Relaxed point defects in Mn11Ge8 (Pnma)

Each is one defect in a periodic cell, named by the atoms that it adds and removes. Nearby atoms may have rearranged, and its site needn't be the most stable one. Unless it was free, the lattice is the bulk crystal's, which may come from another functional.

One interstitial H atom (Ge64HMn88, net moment 259.7 μB), relaxed in r2SCAN with the lattice free:
153
Lattice="0 -10.1429 0 -13.2377 0 0.0007 0.0009 25.3572 -15.9514" pbc="T T T"
Mn -1.654 16.491 -15.815
Mn -1.654 21.546 -15.815
Ge -7.363 16.486 -15.706
Ge -7.363 21.552 -15.706
Mn -3.316 19.019 -15.494
Mn -3.317 24.09 -15.48
Mn -8.351 19.019 -15.287
Mn -8.352 24.09 -15.287
Ge -0.645 13.947 -14.964
Ge -0.65 19.019 -14.969
Mn -12.649 16.483 -14.403
Ge -3.647 16.484 -14.409
Mn -12.649 21.555 -14.403
Ge -3.647 21.553 -14.409
Ge -10.432 17.776 -14.151
Ge -10.432 20.261 -14.151
Ge -10.431 12.704 -14.149
Ge -10.431 15.19 -14.149
Mn -5.829 12.67 -14.029
Mn -5.829 15.224 -14.029
Mn -5.829 17.743 -14.03
Mn -5.829 20.294 -14.03
Mn -8.418 11.411 -13.51
Mn -8.418 16.483 -13.51
Mn -1.776 12.66 -13.186
Mn -1.776 15.234 -13.186
Mn -1.775 17.732 -13.188
Mn -1.775 20.305 -13.188
Ge -3.926 13.947 -12.883
Ge -3.925 19.019 -12.888
Mn -12.348 13.947 -12.804
Ge -7.718 13.947 -12.841
Mn -12.347 19.019 -12.808
Ge -7.719 19.019 -12.841
Ge -13.16 11.411 -12.013
Mn -10.727 11.41 -11.997
Ge -13.16 16.483 -12.013
Mn -10.727 16.484 -11.997
Ge -6.541 11.411 -11.925
Mn -4.108 11.412 -11.94
Ge -6.541 16.483 -11.925
Mn -4.108 16.483 -11.94
Ge -10.544 8.876 -11.052
Mn -5.729 8.876 -11.134
Ge -1.097 8.876 -11.104
Mn -5.731 13.947 -11.129
Ge -1.1 13.947 -11.097
Ge -10.545 13.947 -11.05
Mn -8.393 7.589 -10.752
Mn -8.394 10.162 -10.752
Mn -8.394 12.661 -10.751
Mn -8.394 15.234 -10.751
Mn -1.8 11.413 -10.427
Mn -1.8 16.482 -10.427
Mn -12.448 7.599 -9.908
Mn -12.448 10.152 -9.908
Mn -12.449 12.671 -9.906
Mn -12.449 15.223 -9.906
Ge -3.812 7.634 -9.787
Ge -3.812 10.118 -9.787
Ge -3.813 12.704 -9.786
Ge -3.813 15.19 -9.786
Ge -10.266 6.34 -9.528
Mn -6.032 6.343 -9.534
Ge -10.266 11.411 -9.528
Mn -6.032 11.409 -9.534
Ge -7.267 8.876 -8.971
Ge -7.27 13.947 -8.968
Mn -1.731 3.804 -8.652
Mn -1.718 8.876 -8.666
Mn -9.935 3.804 -8.446
Mn -9.933 8.876 -8.448
Ge -0.743 6.339 -8.23
Ge -0.743 11.413 -8.23
Mn -8.276 6.34 -8.118
Mn -8.276 11.411 -8.118
Mn -4.96 3.804 -7.844
Mn -4.959 8.876 -7.84
Ge -12.489 3.804 -7.732
Ge -12.486 8.876 -7.736
Mn -3.301 6.34 -7.516
Mn -3.301 11.411 -7.516
Mn -11.503 6.339 -7.311
Mn -11.503 11.413 -7.311
Ge -5.97 1.277 -6.997
Ge -5.97 6.332 -6.997
Ge -2.947 8.876 -6.465
Mn -7.204 3.804 -6.428
Ge -2.969 3.804 -6.435
Mn -7.203 8.876 -6.433
Ge -9.422 0.026 -6.178
Ge -9.423 2.512 -6.176
Ge -9.423 5.096 -6.176
Ge -9.422 7.583 -6.178
Mn -0.778 -0.008 -6.053
Mn -0.786 2.544 -6.056
Mn -0.786 5.065 -6.056
Mn -0.778 7.617 -6.053
Mn -11.434 -1.267 -5.543
Mn -11.436 3.804 -5.533
Mn -4.848 -0.014 -5.211
Mn -4.841 2.552 -5.21
Mn -4.841 5.057 -5.21
Mn -4.848 7.622 -5.211
Ge -12.131 1.27 -4.862
Ge -2.687 1.265 -4.917
Ge -12.131 6.338 -4.862
Ge -2.687 6.344 -4.917
Mn -7.509 1.268 -4.834
Mn -7.509 6.341 -4.834
H -4.185 -1.267 -4.076
Mn -9.159 -1.267 -4.018
Ge -6.744 -1.267 -4.035
Mn -2.462 -1.267 -3.964
Mn -9.131 3.804 -4.02
Ge -6.696 3.804 -4.037
Mn -2.509 3.804 -3.965
Ge -0.05 -1.267 -3.947
Ge -0.076 3.804 -3.949
Mn -0.887 -3.792 -3.157
Mn -0.887 1.258 -3.157
Ge -9.312 -3.803 -3.073
Ge -5.528 -3.809 -3.12
Ge -9.312 1.269 -3.073
Ge -5.528 1.275 -3.12
Mn -11.461 -5.09 -2.773
Mn -11.459 -2.519 -2.767
Mn -11.459 -0.015 -2.767
Mn -11.461 2.556 -2.773
Mn -4.828 -1.267 -2.442
Mn -4.818 3.804 -2.449
Mn -7.408 -5.079 -1.929
Mn -7.407 -2.526 -1.923
Mn -7.407 -0.008 -1.923
Mn -7.408 2.545 -1.929
Ge -2.804 -5.043 -1.813
Ge -2.794 -2.557 -1.792
Ge -2.794 0.022 -1.792
Ge -2.804 2.509 -1.813
Mn -0.587 -6.339 -1.558
Mn -0.575 -1.267 -1.558
Ge -9.59 -6.339 -1.55
Ge -9.591 -1.267 -1.546
Ge -12.586 -3.805 -0.99
Ge -12.586 1.271 -0.99
Mn -4.884 -8.885 -0.677
Mn -4.884 -3.793 -0.677
Mn -9.918 -8.874 -0.468
Mn -9.918 -3.803 -0.468
Ge -5.872 -6.339 -0.252
Ge -5.876 -1.267 -0.243
Mn -11.582 -6.339 -0.14
Mn -11.579 -1.267 -0.135
